Relaxed crystal structures

Nb2VC2 (C2/c), relaxed in r2SCAN:
{"group": "C2/c", "cell": {"a": 5.27, "b": 9.361, "c": 5.266, "beta": 108.71}, "sites": [["V", "4e", 0, 0.0608, 0.25], ["Nb", "4e", 0, 0.4258, 0.25], ["Nb", "4e", 0, 0.7491, 0.25], ["C", "8f", 0.238, 0.0812, 0.0039]]}

Ce2PbC2 (C2/c), relaxed in r2SCAN:
{"group": "C2/c", "cell": {"a": 17.065, "b": 3.934, "c": 6.69, "beta": 102.41}, "sites": [["Ce", "8f", 0.1589, 0.1826, 0.1501], ["Pb", "4e", 0, 0.6488, 0.25], ["C", "8f", 0.2259, 0.3659, 0.5311]]}

Ce2PbC2 (C2/c), relaxed in r2SCANh:
{"group": "C2/c", "cell": {"a": 17.479, "b": 3.899, "c": 6.862, "beta": 103.88}, "sites": [["Ce", "8f", 0.1555, 0.1832, 0.1508], ["Pb", "4e", 0, 0.6427, 0.25], ["C", "8f", 0.2259, 0.3553, 0.5317]]}

ScTa5C5 (Cm), relaxed in r2SCAN:
{"group": "Cm", "cell": {"a": 5.466, "b": 9.472, "c": 5.467, "beta": 109.01}, "sites": [["Sc", "2a", 0.245, 0, 0.755], ["Ta", "2a", 0.7594, 0, 0.2372], ["Ta", "4b", 0.2637, 0.3233, 0.7512], ["Ta", "4b", 0.738, 0.3266, 0.2446], ["C", "2a", -0.0031, 0, -0.0014], ["C", "4b", 0.0052, 0.3306, 0.0008], ["C", "4b", -0.0021, 0.1685, 0.4927]]}

ScTa5C5 (Cm), no spin, relaxed in r2SCAN:
{"group": "Cm", "cell": {"a": 9.953, "b": 4.508, "c": 6.27, "beta": 109.02}, "sites": [["Ta", "2a", 0, 0, 0], ["Ta", "2a", -0.0039, 0, 0.4996], ["Sc", "2a", 0.3336, 0, 0.1676], ["Ta", "2a", 0.6677, 0, 0.8331], ["Ta", "2a", 0.3223, 0, 0.6696], ["Ta", "2a", 0.6738, 0, 0.3274], ["C", "2a", 0.5007, 0, -0.0041], ["C", "2a", 0.1627, 0, 0.3359], ["C", "2a", 0.8331, 0, 0.6649], ["C", "2a", 0.1655, 0, 0.8307], ["C", "2a", 0.83, 0, 0.1641]]}
